Relaxed structures: P213 CoSi(100) on I-42d AgGaSe2(101)

4 cells of CoSi(100) on 2 of AgGaSe2(101), with [011] along [010]; the film is strained by +0.9% and −3.3% in the plane and +1.2% along its normal. The learned potential PET-MAD placed the film on the substrate, for up to three pairs of terminations. DFT then relaxed up to 6 Å on each side of the interface, with the rest of the substrate held and the rest of the film rigid, and the same atoms of each slab alone.

The interface (20 Ag, 48 Co, 20 Ga, 40 Se and 48 Si atoms), relaxed in r2SCAN+rVV10:
176
Lattice="5.9815 0 0 0 12.4817 0 0 0 51.84" pbc="T T F"
Se 4.583 3.966 6.791
Se 1.592 10.207 6.791
Se 1.618 1.597 7.611
Se 4.609 7.838 7.611
Ga 5.629 5.726 7.88
Ga 2.638 11.967 7.88
Ga 2.992 3.384 8.465
Ga 0.001 9.625 8.465
Se 1.634 5.357 9.095
Se 4.625 11.598 9.095
Ag 0.161 1.218 9.766
Ag 3.152 7.459 9.766
Se 4.273 2.935 10.485
Se 1.282 9.176 10.485
Ag 0 4.845 11.105
Ag 2.991 11.086 11.105
Se 1.495 0.619 11.961
Se 4.486 6.859 11.961
Ga 2.991 2.449 12.455
Ga 0 8.69 12.455
Se 1.679 4.367 13.112
Se 4.67 10.608 13.112
Ga 0 0.045 13.768
Ga 2.991 6.286 13.768
Se 4.486 1.875 14.263
Se 1.495 8.116 14.263
Ag 0 3.882 15.08
Ag 2.991 10.123 15.08
Se 4.302 5.801 15.737
Se 1.311 12.041 15.737
Ag 2.991 1.478 16.393
Ag 0 7.719 16.393
Se 1.495 3.485 17.211
Se 4.486 9.726 17.211
Ga 2.991 5.315 17.705
Ga 0 11.556 17.705
Se 4.67 0.993 18.362
Se 1.679 7.234 18.362
Ga 0 2.912 19.018
Ga 2.991 9.152 19.018
Se 4.486 4.742 19.513
Se 1.495 10.983 19.513
Ag 2.991 0.508 20.33
Ag 0 6.749 20.33
Se 1.311 2.426 20.987
Se 4.302 8.667 20.987
Ag 2.991 4.345 21.643
Ag 0 10.586 21.643
Se 4.486 0.111 22.46
Se 1.495 6.352 22.46
Ga 0 1.941 22.955
Ga 2.991 8.182 22.955
Se 4.67 3.86 23.611
Se 1.679 10.1 23.611
Ga 0 5.778 24.268
Ga 2.991 12.019 24.268
Se 1.495 1.368 24.763
Se 4.486 7.609 24.763
Ag 2.991 3.374 25.58
Ag 0 9.615 25.58
Se 1.311 5.293 26.236
Se 4.302 11.534 26.236
Ag 0.187 0.758 26.946
Ag 3.042 7.181 26.948
Se 4.651 2.85 27.515
Se 1.482 9.175 27.679
Ga 0.018 4.735 28.19
Ga 3.045 10.94 28.219
Se 1.759 0.38 28.962
Se 4.59 6.522 29.025
Ga 3.054 2.413 29.232
Ga 0.043 8.433 29.529
Se 1.779 4.344 29.794
Se 4.585 10.392 30.063
Se 1.739 7.719 31.008
Ag 0.226 12.28 31.149
Se 4.529 2.134 31.165
Ag 4.673 5.834 31.572
Ag 2.387 10.282 31.614
Ag 1.164 2.681 31.704
Si 3.515 1.495 33.226
Co 4.537 3.686 33.228
Co 1.503 6.869 33.225
Si 0.612 4.755 33.254
Si 3.606 7.833 33.343
Co 4.49 9.947 33.309
Si 0.578 10.912 33.301
Co 1.465 0.583 33.357
Si 3.042 5.278 33.91
Si 0.056 8.444 33.974
Si 3.037 11.567 33.955
Si 0.072 2.168 34.085
Co 2.135 3.128 34.168
Co 5.09 6.249 34.161
Co 2.118 9.354 34.23
Co 5.089 12.466 34.201
Co 4.233 2.199 35.409
Si 5.106 4.34 35.422
Co 1.263 5.355 35.399
Si 2.108 1.225 35.472
Si 2.123 7.464 35.461
Co 4.254 8.448 35.473
Si 5.104 10.583 35.468
Co 1.258 11.561 35.457
Si 5.682 0.653 36.299
Si 2.697 3.788 36.278
Co 3.615 5.972 36.345
Si 5.689 6.893 36.291
Si 2.698 10.023 36.313
Co 0.622 2.873 36.35
Co 0.623 9.102 36.358
Co 3.608 12.236 36.366
Co 1.51 0.637 37.646
Co 4.502 3.761 37.634
Co 1.513 6.876 37.642
Si 3.636 1.628 37.684
Si 0.644 4.745 37.677
Si 3.636 7.855 37.688
Co 4.505 10.001 37.657
Si 0.643 10.979 37.69
Si 0.074 2.209 38.508
Si 3.065 5.329 38.508
Si 0.074 8.45 38.508
Si 3.065 11.57 38.508
Co 2.146 3.116 38.563
Co 5.137 6.236 38.563
Co 2.146 9.357 38.563
Co 5.137 12.477 38.563
Si 2.119 1.244 39.898
Co 4.25 2.217 39.856
Si 5.11 4.365 39.898
Co 1.259 5.337 39.856
Si 2.119 7.485 39.898
Co 4.25 8.458 39.856
Si 5.11 10.605 39.898
Co 1.259 11.578 39.856
Si 5.681 0.66 40.714
Si 2.69 3.781 40.714
Si 5.681 6.901 40.714
Si 2.69 10.022 40.714
Co 0.623 2.864 40.76
Co 3.614 5.984 40.76
Co 0.623 9.104 40.76
Co 3.614 12.225 40.76
Co 1.507 0.649 42.032
Co 4.498 3.769 42.032
Co 1.507 6.89 42.032
Co 4.498 10.01 42.032
Si 3.631 1.621 42.097
Si 0.641 4.741 42.097
Si 3.631 7.861 42.097
Si 0.641 10.982 42.097
Co 5.141 0.008 42.916
Si 0.079 2.207 42.925
Co 2.15 3.128 42.916
Si 3.07 5.327 42.925
Co 5.141 6.249 42.916
Si 0.079 8.448 42.925
Co 2.15 9.369 42.916
Si 3.07 11.568 42.925
Co 4.215 2.239 44.205
Co 1.224 5.36 44.205
Co 4.215 8.48 44.205
Co 1.224 11.6 44.205
Si 2.116 1.247 44.412
Si 5.106 4.368 44.412
Si 2.116 7.488 44.412
Si 5.106 10.609 44.412
Co 0.674 2.855 45.026
Co 3.665 5.976 45.026
Co 0.674 9.096 45.026
Co 3.665 12.217 45.026
Si 5.72 0.743 45.102
Si 2.729 3.863 45.102
Si 5.72 6.984 45.102
Si 2.729 10.104 45.102

The strained slab of P213 CoSi(100) alone (48 Co and 48 Si atoms), relaxed in r2SCAN+rVV10:
96
Lattice="5.9815 0 0 0 12.4817 0 0 0 25.6" pbc="T T F"
Co 1.498 0.583 6.94
Si 3.565 1.565 6.897
Co 4.489 3.703 6.94
Si 0.574 4.685 6.897
Co 1.498 6.824 6.94
Si 3.565 7.806 6.897
Co 4.489 9.944 6.94
Si 0.574 10.926 6.897
Si 0.037 2.17 7.544
Si 3.028 5.291 7.544
Si 0.037 8.411 7.544
Si 3.028 11.531 7.544
Co 2.096 3.109 7.772
Co 5.087 6.229 7.772
Co 2.096 9.35 7.772
Co 5.087 12.47 7.772
Si 2.114 1.206 9.056
Co 4.242 2.181 9.052
Si 5.105 4.326 9.056
Co 1.251 5.301 9.052
Si 2.114 7.447 9.056
Co 4.242 8.421 9.052
Si 5.105 10.567 9.056
Co 1.251 11.542 9.052
Si 5.685 0.632 9.883
Si 2.694 3.752 9.883
Si 5.685 6.873 9.883
Si 2.694 9.993 9.883
Co 0.617 2.839 9.95
Co 3.608 5.959 9.95
Co 0.617 9.08 9.95
Co 3.608 12.2 9.95
Co 1.508 0.614 11.242
Co 4.499 3.734 11.242
Co 1.508 6.855 11.242
Co 4.499 9.975 11.242
Si 3.633 1.595 11.282
Si 0.642 4.715 11.282
Si 3.633 7.836 11.282
Si 0.642 10.956 11.282
Si 0.071 2.183 12.104
Si 3.062 5.304 12.104
Si 0.071 8.424 12.104
Si 3.062 11.545 12.104
Co 2.143 3.091 12.159
Co 5.133 6.211 12.159
Co 2.143 9.331 12.159
Co 5.133 12.452 12.159
Si 2.116 1.219 13.494
Co 4.247 2.192 13.452
Si 5.106 4.339 13.494
Co 1.256 5.312 13.452
Si 2.116 7.46 13.494
Co 4.247 8.432 13.452
Si 5.106 10.58 13.494
Co 1.256 11.553 13.452
Si 5.678 0.635 14.31
Si 2.687 3.756 14.31
Si 5.678 6.876 14.31
Si 2.687 9.996 14.31
Co 0.62 2.838 14.356
Co 3.611 5.958 14.356
Co 0.62 9.079 14.356
Co 3.611 12.199 14.356
Co 1.504 0.624 15.628
Co 4.495 3.744 15.628
Co 1.504 6.864 15.628
Co 4.495 9.985 15.628
Si 3.628 1.595 15.693
Si 0.637 4.716 15.693
Si 3.628 7.836 15.693
Si 0.637 10.956 15.693
Si 0.076 2.182 16.521
Co 2.146 3.103 16.512
Si 3.066 5.302 16.521
Co 5.137 6.223 16.512
Si 0.076 8.422 16.521
Co 2.146 9.344 16.512
Si 3.066 11.543 16.521
Co 5.137 12.464 16.512
Co 4.211 2.214 17.801
Co 1.22 5.334 17.801
Co 4.211 8.455 17.801
Co 1.22 11.575 17.801
Si 2.112 1.222 18.008
Si 5.103 4.342 18.008
Si 2.112 7.463 18.008
Si 5.103 10.583 18.008
Co 0.671 2.83 18.622
Co 3.661 5.95 18.622
Co 0.671 9.071 18.622
Co 3.661 12.191 18.622
Si 5.716 0.718 18.698
Si 2.725 3.838 18.698
Si 5.716 6.958 18.698
Si 2.725 10.079 18.698

The interface (20 Ag, 48 Co, 20 Ga, 40 Se and 48 Si atoms), relaxed in r2SCAN+rVV10:
176
Lattice="5.9815 0 0 0 12.4817 0 0 0 51.84" pbc="T T F"
Se 3.884 0.16 6.73
Se 0.893 6.401 6.73
Ag 2.8 4.954 7.276
Ag 5.791 11.195 7.276
Ag 5.674 1.465 8.063
Ag 2.684 7.706 8.063
Se 4.622 3.883 8.556
Se 1.631 10.124 8.556
Ga 0.081 5.856 8.891
Ga 3.072 12.097 8.891
Se 1.711 1.488 9.665
Se 4.702 7.729 9.665
Ga 2.996 3.444 10.306
Ga 0.005 9.684 10.306
Se 1.492 5.259 10.79
Se 4.483 11.5 10.79
Ag 0 1.016 11.611
Ag 2.991 7.256 11.611
Se 4.302 2.934 12.267
Se 1.311 9.175 12.267
Ag 0 4.853 12.923
Ag 2.991 11.094 12.923
Se 1.495 0.619 13.741
Se 4.486 6.859 13.741
Ga 2.991 2.449 14.236
Ga 0 8.69 14.236
Se 1.679 4.367 14.892
Se 4.67 10.608 14.892
Ga 0 0.045 15.548
Ga 2.991 6.286 15.548
Se 4.486 1.875 16.043
Se 1.495 8.116 16.043
Ag 0 3.882 16.861
Ag 2.991 10.123 16.861
Se 4.302 5.801 17.517
Se 1.311 12.041 17.517
Ag 2.991 1.478 18.173
Ag 0 7.719 18.173
Se 1.495 3.485 18.991
Se 4.486 9.726 18.991
Ga 2.991 5.315 19.486
Ga 0 11.556 19.486
Se 4.67 0.993 20.142
Se 1.679 7.234 20.142
Ga 0 2.912 20.798
Ga 2.991 9.152 20.798
Se 4.486 4.742 21.293
Se 1.495 10.983 21.293
Ag 2.991 0.508 22.111
Ag 0 6.749 22.111
Se 1.311 2.426 22.767
Se 4.302 8.667 22.767
Ag 2.991 4.345 23.423
Ag 0 10.586 23.423
Se 4.486 0.111 24.241
Se 1.495 6.352 24.241
Ga 0 1.941 24.736
Ga 2.991 8.182 24.736
Se 4.67 3.86 25.392
Se 1.679 10.1 25.392
Ga 0 5.778 26.048
Ga 2.991 12.019 26.048
Se 1.495 1.368 26.543
Se 4.486 7.609 26.543
Ag 5.867 9.696 27.3
Ag 2.963 3.41 27.402
Se 1.319 5.388 28.016
Se 4.303 11.646 27.982
Ag 0.137 0.983 28.744
Ag 3.292 7.084 28.884
Se 1.64 9.148 29.213
Se 4.506 2.879 29.507
Ga 5.905 4.769 29.889
Ga 2.949 11.037 29.912
Se 1.8 0.507 30.761
Se 4.849 6.664 30.982
Ga 0.73 8.412 31.305
Se 4.931 11.004 31.259
Se 1.734 4.243 31.353
Ga 3.358 2.333 31.597
Si 2.303 0.469 33.247
Co 1.396 2.91 33.285
Si 5.297 3.808 33.35
Co 4.461 5.936 33.288
Co 4.45 12.089 33.335
Si 2.367 6.885 33.393
Co 1.439 8.94 33.385
Si 5.344 9.922 33.359
Si 5.867 1.25 33.952
Co 3.77 2.184 33.992
Si 2.857 10.595 34.02
Si 2.89 4.454 34.062
Si 5.865 7.5 34.105
Co 0.819 5.347 34.29
Co 3.811 8.448 34.28
Co 0.805 11.518 34.266
Co 1.678 1.313 35.39
Si 3.822 0.328 35.454
Si 0.81 3.433 35.503
Co 4.666 4.425 35.486
Si 3.821 6.56 35.537
Si 0.827 9.664 35.549
Co 4.657 10.654 35.499
Co 1.692 7.529 35.554
Si 3.222 2.836 36.281
Si 0.236 12.244 36.325
Co 5.291 1.945 36.364
Co 2.317 5.065 36.406
Si 0.244 5.984 36.383
Co 5.307 8.195 36.429
Si 3.229 9.122 36.374
Co 2.322 11.345 36.406
Si 2.288 0.721 37.721
Co 1.431 2.848 37.68
Si 5.279 3.816 37.729
Co 4.411 5.96 37.709
Co 1.417 9.093 37.716
Si 5.278 10.084 37.742
Co 4.413 12.225 37.678
Si 2.294 6.948 37.756
Si 5.851 1.3 38.559
Co 3.78 2.207 38.614
Si 2.861 4.421 38.559
Co 0.789 5.328 38.614
Si 5.851 7.541 38.559
Co 3.78 8.448 38.614
Si 2.861 10.662 38.559
Co 0.789 11.569 38.614
Si 3.807 0.336 39.949
Co 1.676 1.308 39.907
Si 0.816 3.456 39.949
Co 4.667 4.429 39.907
Si 3.807 6.576 39.949
Co 1.676 7.549 39.907
Si 0.816 9.697 39.949
Co 4.667 10.67 39.907
Co 5.303 1.955 40.811
Si 3.236 2.872 40.766
Co 2.312 5.075 40.811
Si 0.245 5.993 40.766
Co 5.303 8.196 40.811
Si 3.236 9.113 40.766
Co 2.312 11.316 40.811
Si 0.245 12.234 40.766
Si 2.294 0.712 42.148
Co 1.428 2.861 42.083
Si 5.285 3.832 42.148
Co 4.419 5.981 42.083
Si 2.294 6.953 42.148
Co 1.428 9.102 42.083
Si 5.285 10.073 42.148
Co 4.419 12.222 42.083
Si 5.847 1.298 42.976
Co 3.776 2.22 42.967
Si 2.856 4.419 42.976
Co 0.785 5.34 42.967
Si 5.847 7.539 42.976
Co 3.776 8.46 42.967
Si 2.856 10.659 42.976
Co 0.785 11.581 42.967
Co 1.711 1.331 44.256
Co 4.702 4.451 44.256
Co 1.711 7.571 44.256
Co 4.702 10.692 44.256
Si 3.81 0.339 44.464
Si 0.819 3.459 44.464
Si 3.81 6.58 44.464
Si 0.819 9.7 44.464
Co 5.252 1.947 45.077
Co 2.261 5.067 45.077
Co 5.252 8.188 45.077
Co 2.261 11.308 45.077
Si 3.197 2.955 45.154
Si 0.206 6.075 45.154
Si 3.197 9.196 45.154
Si 0.206 12.316 45.154
